Relaxed structures from a DFT study of a regular Si-Si bond near the interface of SiO2 on Si(001) (model 3)

They can include metastable forms and reference structures, such as a clean host or a free molecule. Learned potentials proposed many of the starting structures, and made any amorphous part.

A periodic cell (H12O138Si266, charge +2), relaxed in HSE06:
416
Lattice="10.8886 10.8886 0 -10.8886 10.8886 0 0.5359 0.1607 30.0152" pbc="T T T"
O -8.069 8.186 0.177
O 2.823 8.185 0.167
O -2.567 2.7 0.274
O -2.567 13.59 0.277
Si 1.666 7.098 0.618
Si -6.952 9.309 0.644
Si 3.951 9.302 0.625
Si -6.467 15.01 0.638
Si 4.408 14.997 0.639
Si 1.668 17.982 0.623
Si -9.598 12.164 0.719
Si 1.293 12.162 0.728
Si -3.429 7.369 0.8
Si -1.739 9.098 0.764
Si -3.633 12.444 0.793
Si 7.253 12.443 0.782
Si -3.422 18.258 0.794
Si -1.734 19.988 0.756
Si -1.457 3.769 0.857
Si -1.451 14.657 0.853
Si 2.835 5.415 1.86
Si 2.833 16.299 1.865
Si -2.568 5.508 2
Si -5.307 8.202 1.963
Si 0.096 8.203 1.985
Si 5.586 8.2 1.955
Si -8.067 10.907 1.987
Si 2.839 10.907 1.972
Si -2.562 16.398 1.994
Si 0.094 19.088 1.983
Si -2.578 10.84 2.118
Si 8.305 10.837 2.108
Si 5.673 13.645 2.06
Si -5.212 13.653 2.066
Si 0.053 2.608 2.184
Si 0.06 13.504 2.185
Si 1.497 4.082 3.32
Si -6.665 6.756 3.277
Si 4.229 6.761 3.273
Si -6.664 12.268 3.331
Si 4.227 12.262 3.329
Si 1.496 14.973 3.328
Si -3.919 4.151 3.41
Si -1.169 6.784 3.387
Si -9.436 9.556 3.361
Si -4.043 9.562 3.418
Si 1.465 9.565 3.353
Si 6.843 9.56 3.413
Si -3.908 15.046 3.412
Si -1.17 17.671 3.388
Si 9.633 12.149 3.524
Si -1.243 12.156 3.528
Si 2.857 8.15 4.644
Si 2.848 19.029 4.648
Si 0.168 5.423 4.738
Si -5.34 5.455 4.735
Si -2.607 8.161 4.695
Si -8.034 13.62 4.695
Si 2.854 13.614 4.694
Si 0.166 16.313 4.743
Si -5.329 16.355 4.732
Si -2.611 19.047 4.694
Si -2.604 2.726 4.762
Si 0.157 10.847 4.824
Si -5.358 10.926 4.767
Si 5.53 10.921 4.766
Si -2.591 13.623 4.766
Si 0.137 21.724 4.824
Si -1.213 4.068 6.088
Si -3.964 6.813 6.076
Si 1.521 6.809 6.061
Si -6.715 9.509 6.057
Si -1.253 9.494 6.104
Si 4.177 9.514 6.068
Si -9.392 12.256 6.085
Si -3.971 12.275 6.106
Si 1.51 12.263 6.105
Si 6.907 12.269 6.111
Si -6.681 14.979 6.072
Si -1.203 14.961 6.106
Si 4.195 14.964 6.08
Si -3.959 17.708 6.089
Si 1.515 17.689 6.073
Si -1.268 20.372 6.115
Si -2.601 5.429 7.417
Si 2.861 5.454 7.441
Si 0.132 8.141 7.427
Si -5.337 8.171 7.429
Si 5.559 8.183 7.444
Si -8.059 10.871 7.428
Si -2.598 10.894 7.444
Si -5.325 13.633 7.445
Si -2.589 16.328 7.434
Si 0.116 19.015 7.437
Si 0.127 2.705 7.453
Si 2.845 10.878 7.452
Si 8.269 10.882 7.453
Si 0.144 13.607 7.478
Si 5.544 13.613 7.456
Si 2.846 16.323 7.454
Si 1.491 4.079 8.779
Si -1.236 6.785 8.765
Si 4.213 6.816 8.816
Si -3.974 9.534 8.781
Si 1.469 9.518 8.794
Si 6.903 9.54 8.827
Si -6.691 12.248 8.753
Si -1.234 12.244 8.822
Si 4.203 12.24 8.812
Si 9.633 12.24 8.811
Si -3.947 14.976 8.801
Si 1.494 14.969 8.842
Si 6.918 14.972 8.786
Si -1.231 17.667 8.812
Si 4.21 17.685 8.804
Si 1.461 20.396 8.78
Si 0.118 5.427 10.119
Si -2.608 8.143 10.104
Si -5.342 10.916 10.114
Si -8.027 13.606 10.12
Si -2.613 19.033 10.142
Si 2.814 19.037 10.145
Si 0.103 21.743 10.146
Si 2.835 8.181 10.171
Si 0.126 10.87 10.17
Si 5.544 10.904 10.202
Si -2.599 13.617 10.179
Si 2.869 13.6 10.187
Si 8.245 13.6 10.16
Si -5.294 16.342 10.159
Si 0.113 16.318 10.2
Si 5.58 16.326 10.162
Si -6.689 9.534 11.441
Si -9.391 12.232 11.448
Si -1.282 4.11 11.463
Si -3.946 6.805 11.503
Si 1.465 6.778 11.483
Si 6.943 6.798 11.544
Si -1.275 9.491 11.471
Si 9.619 9.498 11.504
Si 1.51 12.222 11.522
Si -4.005 12.258 11.5
Si -6.661 14.961 11.484
Si 4.244 14.967 11.544
Si 4.174 9.55 11.562
Si 6.88 12.281 11.577
Si -1.248 14.966 11.573
Si 1.486 17.676 11.553
Si 0.092 2.708 12.72
Si 2.888 5.447 12.819
Si 0.061 8.1 12.818
Si -5.33 8.198 12.793
Si -2.684 10.828 12.794
Si 8.229 10.835 12.849
Si -8.051 10.863 12.818
Si -2.596 5.451 12.894
Si 5.562 8.168 12.867
Si 0.153 13.575 12.856
Si -5.319 13.652 12.905
Si 2.893 16.321 12.895
Si 0.054 19.012 12.88
Si 2.836 10.907 12.97
Si 5.56 13.658 13.013
Si -2.617 16.334 12.957
Si 1.438 4.087 14.059
Si -1.302 12.178 14.059
Si 9.631 12.247 14.074
Si 4.216 6.811 14.227
Si 1.409 9.425 14.152
Si -4.013 9.496 14.221
Si -6.606 12.156 14.2
Si 1.543 14.917 14.218
Si 4.268 17.761 14.19
Si 1.477 20.366 14.155
Si -1.273 6.815 14.283
Si 6.879 9.511 14.27
Si -1.247 17.673 14.343
Si 4.188 12.29 14.395
Si -3.985 14.985 14.353
Si 6.974 15.061 14.355
Si 2.556 2.405 15.247
Si -0.033 10.745 15.41
Si 11.01 10.907 15.401
Si 0.194 5.44 15.527
Si 2.814 8.162 15.535
Si -2.524 13.54 15.511
Si 2.815 19.038 15.526
Si -2.659 8.191 15.649
Si 8.412 13.581 15.557
Si 0.195 16.253 15.573
Si 5.497 5.492 15.71
Si -5.14 5.766 15.659
Si 8.229 8.17 15.665
Si -5.323 10.846 15.659
Si 5.588 10.901 15.684
Si 3.012 13.847 15.765
O 1.318 1.323 15.996
O 1.027 11.778 16.109
Si -0.786 3.785 16.818
Si -0.815 14.532 16.775
O 2.676 3.001 16.923
Si 1.708 6.61 16.89
Si -6.903 9.609 16.893
Si 3.995 9.637 16.891
Si -1.543 9.774 16.918
Si 9.441 9.796 16.915
Si -3.673 12.046 16.88
Si 7.276 12.052 16.93
Si 4.197 15.506 16.854
Si 1.762 17.42 16.874
Si 3.865 4.421 17.169
Si 6.783 7.031 17.237
Si 0.989 2.359 17.318
Si -4.014 7.142 17.269
Si 0.787 12.898 17.255
O 2.3 13.497 17.254
O -2.616 10.916 17.418
O 8.404 10.955 17.423
O 2.998 16.491 17.407
O 2.776 5.533 17.567
H -7.834 10.574 17.552
H 3.061 10.571 17.574
O 0.958 7.293 18.143
O -4.266 12.903 18.135
H -1.251 14.938 18.124
O 5.005 14.882 18.117
H -1.138 4.142 18.201
O 6.759 12.897 18.218
O 1.025 18.054 18.175
O -0.841 19.921 18.215
O -1.01 9.032 18.275
Si -5.535 8.55 18.42
Si 5.333 8.516 18.39
O -6.085 14.79 18.35
O 0.697 1.398 18.555
O 0.265 12.115 18.565
O -3.347 4.462 18.879
Si -4.648 14.246 18.932
Si 6.295 14.301 18.879
O -3.459 15.342 18.854
O -1.418 17.378 18.896
Si -0.296 18.558 18.934
O -1.379 6.46 18.959
Si -0.354 7.723 18.972
Si -2.948 6.029 19.147
Si -2.973 16.895 19.119
O 6.007 9.791 19.188
O -4.954 9.84 19.263
O -6.126 7.516 19.549
O 4.737 7.526 19.558
Si 0.2 1.263 20.139
Si 0.01 12.122 20.16
O 9.485 12.091 20.406
O 5.824 14.028 20.377
O 0.151 18.996 20.418
O 0.123 8.14 20.451
O -1.576 12.063 20.531
O -4.964 13.904 20.452
O -10.083 10.739 20.647
O -3.201 6.297 20.732
Si 5.724 10.415 20.668
O 4.712 11.668 20.714
O 0.662 13.482 20.694
O -3.179 17.139 20.716
O 0.772 2.614 20.761
Si -5.253 10.383 20.77
O 0.686 10.769 20.751
O -6.25 11.652 20.843
O 3.249 13.801 21.029
O -7.556 13.886 21.048
Si -6.333 7.644 21.161
Si 4.605 7.699 21.176
O 7.14 10.954 21.194
Si 4.722 13.208 21.225
Si -6.133 13.195 21.315
Si 0.104 20.323 21.343
O 1.662 4.996 21.439
Si 0.035 9.441 21.416
O -3.856 10.868 21.379
O 1.597 15.824 21.427
O 5.041 9.221 21.534
Si 8.68 11.197 21.533
O 3.033 18.121 21.484
Si 1.877 3.388 21.647
O 3.083 7.321 21.557
O -5.973 9.173 21.57
O 9.428 9.769 21.575
Si 1.784 14.207 21.593
O -1.539 9.715 21.679
Si -2.305 11.138 21.658
O -5.375 6.665 21.997
O 5.558 6.696 21.992
Si -3.884 6.09 22.198
Si -3.852 16.978 22.193
Si 2.329 16.941 22.338
Si 2.376 6.116 22.374
O -3.918 4.534 22.647
O 5.234 13.363 22.75
O -3.913 15.43 22.672
O 0.83 20.058 22.744
O 0.791 9.162 22.8
O -5.654 13.385 22.841
O 8.762 11.897 22.974
O 1.629 2.856 23.139
O -2.171 11.857 23.084
O 1.525 13.681 23.09
O 3.47 16.126 23.136
O 3.511 5.276 23.158
O -3.104 17.829 23.342
O -3.16 6.939 23.367
O 1.339 17.59 23.426
O 1.366 6.713 23.467
Si 6.202 14.35 23.6
Si -4.669 14.383 23.662
H 1.95 14.101 23.842
H 2.024 3.294 23.9
Si 0.694 18.976 23.941
Si 0.668 8.073 23.986
O -0.864 7.735 24.264
O -0.842 18.688 24.256
O 7.224 13.423 24.429
Si -2.796 12.09 24.547
Si 8.136 12.089 24.453
O -3.66 13.458 24.507
Si 3.941 5.136 24.7
Si -2.3 7.208 24.714
O -5.543 15.245 24.71
O 5.316 15.181 24.665
Si 3.92 15.979 24.67
Si -2.261 18.11 24.7
O 7.26 10.778 24.878
O -3.707 10.802 24.956
O 1.408 19.549 25.247
O 2.751 4.239 25.347
O 1.349 8.638 25.314
O 2.729 15.094 25.328
O 4.085 17.428 25.342
O 4.079 6.592 25.356
O -2.157 5.81 25.529
O 9.378 12.331 25.454
O -2.103 16.712 25.513
O -1.557 12.306 25.554
O -2.933 8.362 25.664
O 7.965 8.351 25.657
O -5.445 8.809 25.749
O 5.464 8.843 25.737
Si -4.006 9.544 25.945
Si 6.917 9.561 25.908
H -8.012 10.602 25.919
H 2.818 10.621 25.867
O 0.785 2.689 26.175
O 0.763 13.563 26.185
Si -6.334 7.633 26.441
Si 4.566 7.684 26.449
Si -8.72 9.431 26.446
Si 2.149 9.457 26.455
Si -0.713 2.221 26.618
Si 2.054 3.566 26.643
Si 2.037 14.443 26.635
Si -0.727 13.116 26.67
O -1.526 3.587 26.965
Si -1.906 5.168 26.994
O -1.524 14.498 26.991
Si -1.894 16.08 26.992
O -7.643 8.361 27.057
O 3.265 8.426 27.061
O -7.736 13.505 27.338
O 3.135 13.498 27.339
O -3.964 10.165 27.448
O 6.956 10.21 27.398
O -5.57 15.043 27.44
O 5.317 15.02 27.436
O 1.647 4.755 27.642
O -5.479 6.81 27.553
O 5.407 6.843 27.56
O 1.108 9.97 27.584
O 1.637 15.646 27.622
O 1.096 20.818 27.553
O -0.686 5.998 27.692
O -0.684 16.909 27.707
O -3.267 5.346 27.839
O 10.345 12.041 27.832
O -5.491 12.336 27.773
O 5.374 12.322 27.771
O -3.27 16.274 27.808
O -0.536 12.075 27.903
Si -6.293 13.712 28.029
Si 4.577 13.699 28.029
Si -4.847 16.342 28.11
Si 6.04 16.314 28.115
Si -4.729 11.109 28.517
Si 6.171 11.107 28.495
Si 0.583 5.515 28.582
Si 0.134 10.764 28.599
Si 11.027 10.754 28.561
Si 0.587 16.404 28.579
O -0.967 9.731 29.204
O 9.931 9.737 29.199
O 1.379 6.715 29.314
O -5.788 10.19 29.33
O 5.137 10.155 29.304
O 1.391 17.595 29.316
H -3.176 7.278 29.385
H -3.168 18.171 29.379
O -3.667 11.794 29.515
O 7.223 11.801 29.497
O 0.009 4.458 29.648
O -6.469 14.018 29.61
O 4.4 14.009 29.61
O 0.013 15.341 29.64
H 2.367 13.245 29.744
O -5.091 16.242 29.718
O 5.784 16.226 29.72
H 2.397 2.385 29.778
O -9.927 11.25 29.856
O 0.939 11.222 29.919
